Relaxed surfaces of Hf3SiO8 (P-43m)

Miller indices refer to the conventional cell with roughly a = 5.0 Å. A slab's termination, or an adsorbate's site, needn't be the most stable one. Unless it was free, the lattice is the bulk crystal's, which may come from another functional.

A (100) slab (6 Hf, 16 O and 2 Si atoms), relaxed in RPBE with the first 8 atoms held:
24
Lattice="5.0751 0 0 0 5.0751 0 0 0 24.5829" pbc="T T F"
Hf 2.538 0 11.016
Hf 0 2.538 11.016
O 1.546 1.546 12.008
O 3.529 3.529 12.008
O 4.097 0.979 12.575
O 0.979 4.097 12.575
Si 0 0 13.554
Hf 2.538 2.538 13.554
O 3.989 1.086 7.599
O 1.086 3.989 7.599
Si 0 0 8.282
Hf 2.538 2.538 8.52
O 1.043 1.043 9.24
O 4.032 4.032 9.24
O 3.523 1.553 10.1
O 1.553 3.523 10.1
O 1.007 1.007 14.442
O 4.068 4.068 14.442
O 3.518 1.557 15.269
O 1.557 3.518 15.269
Hf 2.538 0 16.154
Hf 0 2.538 16.154
O 1.177 1.177 17.107
O 3.898 3.898 17.107

A (100) slab with H added as an adsorbate (1 H, 6 Hf, 16 O and 2 Si atoms, net moment 0.9 μB), relaxed in RPBE with the first 16 atoms held:
25
Lattice="5.0751 0 0 0 5.0751 0 0 0 24.5829" pbc="T T F"
O 1.177 1.177 6.226
O 3.898 3.898 6.226
Hf 2.538 0 7.179
Hf 0 2.538 7.179
O 3.518 1.557 8.064
O 1.557 3.518 8.064
O 1.007 1.007 8.891
O 4.068 4.068 8.891
Si 0 0 9.779
Hf 2.538 2.538 9.779
O 4.097 0.979 10.758
O 0.979 4.097 10.758
O 1.546 1.546 11.325
O 3.529 3.529 11.325
Hf 2.538 0 12.317
Hf 0 2.538 12.317
O 3.493 1.594 13.25
O 1.434 3.646 13.323
O 3.902 4.2 14.026
O 0.865 1.171 14.215
Hf 2.521 2.566 14.796
Si 4.759 0.233 15.004
O 3.727 1.22 15.818
O 0.633 4.305 16.011
H 0.104 3.938 16.744

A (100) slab with H added as an adsorbate (1 H, 6 Hf, 16 O and 2 Si atoms, net moment 1 μB), relaxed in RPBE with the first 16 atoms held:
25
Lattice="5.0751 0 0 0 5.0751 0 0 0 24.5829" pbc="T T F"
O 3.989 1.086 6.349
O 1.086 3.989 6.349
Si 0 0 7.032
Hf 2.538 2.538 7.27
O 1.043 1.043 7.99
O 4.032 4.032 7.99
O 3.523 1.553 8.85
O 1.553 3.523 8.85
Hf 2.538 0 9.766
Hf 0 2.538 9.766
O 1.546 1.546 10.758
O 3.529 3.529 10.758
O 4.097 0.979 11.325
O 0.979 4.097 11.325
Si 0 0 12.304
Hf 2.538 2.538 12.304
O 0.957 1.026 13.207
O 4.135 4.044 13.236
O 3.5 1.518 13.893
O 1.694 3.463 14.095
Hf 0.061 2.327 14.834
Hf 2.943 4.91 14.921
O 4.146 3.672 15.928
O 1.465 0.987 16.007
H 0.857 0.507 16.6
